Relaxed structures from a DFT study of these cases:
- pentakis(dimethylamido)tantalum adsorbed on amorphous Al2O3 with 7.2 OH per nm²
- the reaction O-H* + Ta(NMe2)5 → O-Ta(NMe2)4* + HNMe2 (Ta(NMe2)5 = pentakis(dimethylamido)tantalum) on amorphous Al2O3 with 7.2 OH per nm²
- the reaction Ta(NMe2)5 → Ta(NMe2)4* + NMe2* (Ta(NMe2)5 = pentakis(dimethylamido)tantalum) on amorphous Al2O3 with 7.2 OH per nm²

They can include metastable forms and reference structures, such as a clean host or a free molecule. Learned potentials proposed many of the starting structures, and made any amorphous part.

A slab (Al36C8H37N4O61Ta), relaxed in r2SCAN+rVV10 with the first 52 atoms held:
147
Lattice="10.3634 0 0 -0.0736 10.699 0 0 0 35" pbc="T T F"
H 0.559 4.656 6
H 9.607 0.713 6.198
H 5.632 10.403 6.731
O 0.467 5.129 6.828
O 9.748 10.666 6.761
H 9.216 6.821 7.071
O 5.081 10.394 7.52
H 5.85 3.325 7.611
H 1.074 0.032 7.696
O 8.667 6.339 7.703
O 9.895 2.857 7.856
O 7.309 9.059 7.923
O 7.394 1.112 8.008
O 5.21 2.731 8.013
O 2.407 3.369 8.13
Al 9.449 4.684 8.081
Al 1.776 5.05 8.104
O 2.843 6.349 8.106
Al 8.641 10.293 8.097
O 1.708 0.529 8.281
Al 1.059 2.227 8.485
Al 5.694 1.061 8.626
O 7.882 4.029 8.639
O 9.609 8.793 8.656
Al 8.473 2.212 8.85
Al 5.698 9.097 8.78
Al 8.071 7.672 8.858
O 3.776 9.044 9.201
Al 3.864 3.176 9.336
O 0.419 4.942 9.326
O 9.387 0.712 9.424
Al 3.141 7.388 9.432
O 4.031 1.361 9.509
O 6.329 7.542 9.528
Al 2.936 10.63 9.5
O 5.972 10.427 9.972
Al 6.879 4.149 10.114
O 0.801 2.328 10.245
O 5.134 4.168 10.174
Al 10.305 8.272 10.16
O 1.593 7.613 10.329
O 9.011 7.104 10.36
O 7.605 2.534 10.503
O 2.728 4.054 10.619
Al 0.226 0.58 10.739
O 4.096 6.629 10.674
Al 0.954 4.024 10.782
O 1.936 10.629 10.955
O 7.274 5.504 11.122
Al 5.875 6.843 11.183
O 9.971 9.604 11.252
Al 4.009 4.947 11.604
Al 5.879 10.119 11.634
Al 8.894 5.931 11.698
O 10.082 4.581 11.957
Al 8.014 1.817 12.093
Al 2.002 7.277 12.092
O 9.727 1.296 12.204
O 6.367 8.452 12.19
O 4.387 10.566 12.483
O 6.876 0.548 12.584
O 2.499 5.658 12.598
O 5.24 5.967 12.627
O 4.51 3.549 12.742
O 0.293 7.459 12.685
Al 2.561 10.436 12.678
Al 10.112 9.166 12.905
O 2.753 8.559 13.051
O 7.604 3.095 13.204
O 2.323 1.48 13.345
O 8.645 5.954 13.51
O 0.916 10.263 13.512
Al 0.415 1.255 13.707
Al 5.992 3.373 13.757
Al 9.759 4.401 13.837
Al 3.487 2.645 13.877
Al 7.073 8.521 13.862
Al 5.382 0.268 14
O 8.824 8.644 13.962
O 0.109 2.885 14.308
Al 2.308 5.359 14.349
Al 5.125 6.161 14.332
Al 9.976 7.078 14.449
O 5.099 1.933 14.525
O 0.592 5.561 14.573
O 6.499 7.161 14.8
O 6.621 9.998 14.784
O 2.901 3.867 14.945
O 6.051 4.736 14.919
O 3.507 6.643 14.905
Al 2.849 8.385 14.911
O 3.937 9.986 14.888
O 9.493 0.783 14.983
Al 7.655 5.657 15.078
O 0.989 8.101 15.177
O 8.662 4.211 15.379
Al 9.187 2.517 15.613
Al 8.038 10.655 15.652
O 8.865 6.792 15.942
H 3.978 10.021 15.86
H 0.877 8.379 16.094
O 7.602 1.624 16.238
H 6.711 1.983 16.232
H 8.554 7.638 16.322
H 3.619 1.403 16.404
H 1.88 1.045 16.516
H 2.405 3.34 16.632
O 2.942 8.701 16.711
H 0.651 5.27 16.918
O 8.358 9.455 16.878
C 2.745 1.423 17.061
O 10.108 2.474 17.146
H 3.241 7.964 17.242
N 2.492 2.802 17.515
H 4.564 3.256 17.516
H 2.142 6.023 17.522
H 8.931 9.688 17.608
C 1.109 5.75 17.787
H 2.94 0.773 17.913
H 0.549 6.678 17.962
C 3.695 3.32 18.181
H 0.656 0.029 18.37
H 3.545 4.363 18.459
Ta 0.465 3.03 18.711
H 7.602 4.67 18.979
N 1.065 4.893 18.958
H 3.894 2.739 19.086
H 7.437 2.225 19.277
C 0.858 0.103 19.439
H 9.072 5.502 19.499
H 1.716 10.258 19.635
N 9.129 3.415 19.737
C 8.406 4.672 19.732
N 0.96 1.494 19.848
C 8.216 2.328 20.047
H -0.02 10.292 19.989
H 8.746 1.376 20.107
H 2.479 5.924 20.134
C 1.442 5.564 20.177
H 0.8 6.438 20.361
H 7.934 4.861 20.708
H 7.711 2.498 21.009
H 1.348 4.897 21.036
C 1.208 1.631 21.268
H 2.156 1.157 21.552
H 1.257 2.683 21.555
H 0.405 1.164 21.856

A slab (Al36H14O61), relaxed in r2SCAN+rVV10 with the first 52 atoms held:
111
Lattice="10.3634 0 0 -0.0736 10.699 0 0 0 35" pbc="T T F"
H 0.559 4.656 6
H 9.607 0.713 6.198
H 5.632 10.403 6.731
O 0.467 5.129 6.828
O 9.748 10.666 6.761
H 9.216 6.821 7.071
O 5.081 10.394 7.52
H 5.85 3.325 7.611
H 1.074 0.032 7.696
O 8.667 6.339 7.703
O 9.895 2.857 7.856
O 7.309 9.059 7.923
O 7.394 1.112 8.008
O 5.21 2.731 8.013
O 2.407 3.369 8.13
Al 9.449 4.684 8.081
Al 1.776 5.05 8.104
O 2.843 6.349 8.106
Al 8.641 10.293 8.097
O 1.708 0.529 8.281
Al 1.059 2.227 8.485
Al 5.694 1.061 8.626
O 7.882 4.029 8.639
O 9.609 8.793 8.656
Al 8.473 2.212 8.85
Al 5.698 9.097 8.78
Al 8.071 7.672 8.858
O 3.776 9.044 9.201
Al 3.864 3.176 9.336
O 0.419 4.942 9.326
O 9.387 0.712 9.424
Al 3.141 7.388 9.432
O 4.031 1.361 9.509
O 6.329 7.542 9.528
Al 2.936 10.63 9.5
O 5.972 10.427 9.972
Al 6.879 4.149 10.114
O 0.801 2.328 10.245
O 5.134 4.168 10.174
Al 10.305 8.272 10.16
O 1.593 7.613 10.329
O 9.011 7.104 10.36
O 7.605 2.534 10.503
O 2.728 4.054 10.619
Al 0.226 0.58 10.739
O 4.096 6.629 10.674
Al 0.954 4.024 10.782
O 1.936 10.629 10.955
O 7.274 5.504 11.122
Al 5.875 6.843 11.183
O 9.971 9.604 11.252
Al 4.009 4.947 11.604
Al 5.878 10.122 11.642
Al 8.894 5.928 11.705
O 10.069 4.555 11.959
Al 8.005 1.817 12.093
Al 1.991 7.278 12.08
O 9.727 1.316 12.201
O 6.366 8.452 12.193
O 4.379 10.544 12.501
O 6.871 0.554 12.583
O 2.477 5.652 12.565
O 5.235 5.974 12.619
O 0.282 7.435 12.672
Al 2.545 10.4 12.686
O 4.49 3.603 12.811
Al 10.098 9.139 12.902
O 2.748 8.531 13.068
O 7.603 3.119 13.177
O 2.298 1.443 13.297
O 8.628 5.93 13.514
O 0.888 10.241 13.525
Al 0.371 1.227 13.716
Al 3.503 2.55 13.797
Al 6.011 3.34 13.811
Al 9.705 4.349 13.834
Al 7.071 8.513 13.871
Al 5.354 0.232 14.041
O 8.819 8.613 13.955
Al 2.26 5.394 14.296
Al 5.144 6.151 14.322
O 0.222 2.89 14.365
O 5.054 1.911 14.498
Al 9.956 7.051 14.458
O 0.561 5.527 14.555
H 1.613 3.337 14.83
O 2.576 3.714 14.803
O 6.499 7.15 14.803
O 6.615 9.986 14.789
O 9.41 0.843 14.932
O 6.038 4.725 14.934
O 3.499 6.55 14.882
Al 2.853 8.345 14.936
O 3.88 10 14.911
Al 7.655 5.632 15.101
O 0.991 8.056 15.177
O 8.65 4.158 15.356
Al 8.024 10.663 15.68
Al 9.239 2.509 15.778
O 8.86 6.761 15.945
H 3.899 10.071 15.882
H 0.843 8.371 16.078
O 7.597 1.603 16.285
H 8.564 7.605 16.348
O 3.04 8.593 16.691
O 8.413 9.422 16.833
H 7.037 1.852 17.02
O 10.129 2.426 17.255
H 3.047 7.845 17.286
H 0.121 3.22 17.649
H 8.943 9.663 17.595

A slab (Al36C10H44N5O61Ta), relaxed in r2SCAN+rVV10 with the first 52 atoms held:
157
Lattice="10.3634 0 0 -0.0736 10.699 0 0 0 35" pbc="T T F"
H 0.559 4.656 6
H 9.607 0.713 6.198
H 5.632 10.403 6.731
O 0.467 5.129 6.828
O 9.748 10.666 6.761
H 9.216 6.821 7.071
O 5.081 10.394 7.52
H 5.85 3.325 7.611
H 1.074 0.032 7.696
O 8.667 6.339 7.703
O 9.895 2.857 7.856
O 7.309 9.059 7.923
O 7.394 1.112 8.008
O 5.21 2.731 8.013
O 2.407 3.369 8.13
Al 9.449 4.684 8.081
Al 1.776 5.05 8.104
O 2.843 6.349 8.106
Al 8.641 10.293 8.097
O 1.708 0.529 8.281
Al 1.059 2.227 8.485
Al 5.694 1.061 8.626
O 7.882 4.029 8.639
O 9.609 8.793 8.656
Al 8.473 2.212 8.85
Al 5.698 9.097 8.78
Al 8.071 7.672 8.858
O 3.776 9.044 9.201
Al 3.864 3.176 9.336
O 0.419 4.942 9.326
O 9.387 0.712 9.424
Al 3.141 7.388 9.432
O 4.031 1.361 9.509
O 6.329 7.542 9.528
Al 2.936 10.63 9.5
O 5.972 10.427 9.972
Al 6.879 4.149 10.114
O 0.801 2.328 10.245
O 5.134 4.168 10.174
Al 10.305 8.272 10.16
O 1.593 7.613 10.329
O 9.011 7.104 10.36
O 7.605 2.534 10.503
O 2.728 4.054 10.619
Al 0.226 0.58 10.739
O 4.096 6.629 10.674
Al 0.954 4.024 10.782
O 1.936 10.629 10.955
O 7.274 5.504 11.122
Al 5.875 6.843 11.183
O 9.971 9.604 11.252
Al 4.009 4.947 11.604
Al 5.915 10.122 11.641
Al 8.891 5.932 11.728
O 10.036 4.545 11.933
Al 8.043 1.835 12.084
Al 2.001 7.26 12.074
O 9.739 1.281 12.232
O 6.383 8.466 12.239
O 4.408 10.545 12.484
O 6.876 0.601 12.579
O 2.494 5.647 12.571
O 5.233 5.981 12.617
O 4.559 3.53 12.712
O 0.289 7.42 12.655
Al 2.582 10.389 12.668
Al 10.113 9.118 12.896
O 2.763 8.533 13.043
O 7.736 3.157 13.201
O 2.392 1.401 13.369
O 8.6 5.933 13.54
O 0.916 10.222 13.506
Al 0.463 1.207 13.683
Al 6.069 3.404 13.697
Al 3.547 2.612 13.837
Al 9.557 4.284 13.853
Al 7.09 8.525 13.932
O 8.832 8.62 13.95
Al 5.38 0.26 13.998
O 0.349 2.912 14.142
Al 2.26 5.35 14.308
Al 5.143 6.169 14.317
Al 9.946 6.987 14.407
O 5.159 1.944 14.514
O 0.54 5.469 14.538
H 1.188 3.253 14.554
O 2.738 3.777 14.821
O 6.023 4.727 14.849
O 6.662 10.078 14.812
O 3.498 6.579 14.881
O 6.46 7.196 14.906
Al 2.858 8.331 14.902
O 3.965 9.952 14.9
O 9.572 0.768 15.07
O 1.009 8.018 15.137
O 8.683 4.222 15.437
Al 7.574 5.663 15.407
Al 8.037 0.163 15.759
H 9.808 1.451 15.774
H 4.014 9.987 15.87
H 6.413 1.962 15.951
O 8.919 6.867 15.96
H 0.883 8.208 16.074
H 8.624 7.752 16.245
O 7.298 1.801 16.332
H 2.064 0.502 16.495
H 2.038 2.289 16.52
O 2.998 8.596 16.696
Al 8.267 3.331 16.9
H 1.014 5.657 16.977
C 2.342 1.397 17.069
H 3.44 1.418 17.135
O 9.824 2.35 17.055
N 8.324 9.669 17.093
H 0.024 10.047 17.139
O 7.236 4.931 17.155
H 3.144 7.794 17.2
H 6.32 9.089 17.36
H 6.41 5.003 17.634
H 3.084 4.719 17.794
H 9.862 5.328 17.781
C 9.601 9.625 17.769
C 7.269 9.085 17.903
C 0.563 5.477 17.959
H 9.885 8.591 18.03
H 7.495 8.037 18.159
N 1.764 1.371 18.409
N 1.188 4.342 18.628
H 0.666 6.384 18.572
H 2.124 10.019 18.622
Ta 0.258 2.617 18.742
H 9.611 10.189 18.721
H 7.822 1.1 18.77
C 2.62 4.549 18.777
N 8.393 3.139 18.914
H 7.12 9.616 18.859
H 6.481 2.208 19.067
C 2.303 0.262 19.173
H 3.092 3.679 19.232
H 3.379 0.405 19.347
C 7.537 2.009 19.304
H 2.816 5.428 19.406
H 8.65 5.143 19.546
C 8.115 4.24 19.836
H 7.044 4.486 19.858
H 1.802 0.183 20.136
H 7.598 1.827 20.381
H 9.213 0.378 20.654
N 0.177 2.012 20.661
H 8.41 3.966 20.857
H 1.661 3.455 21.087
C 9.84 0.945 21.339
C 1.139 2.626 21.565
H 0.191 0.242 21.794
H 1.889 1.896 21.904
H 9.206 1.325 22.153
H 0.637 3.023 22.458
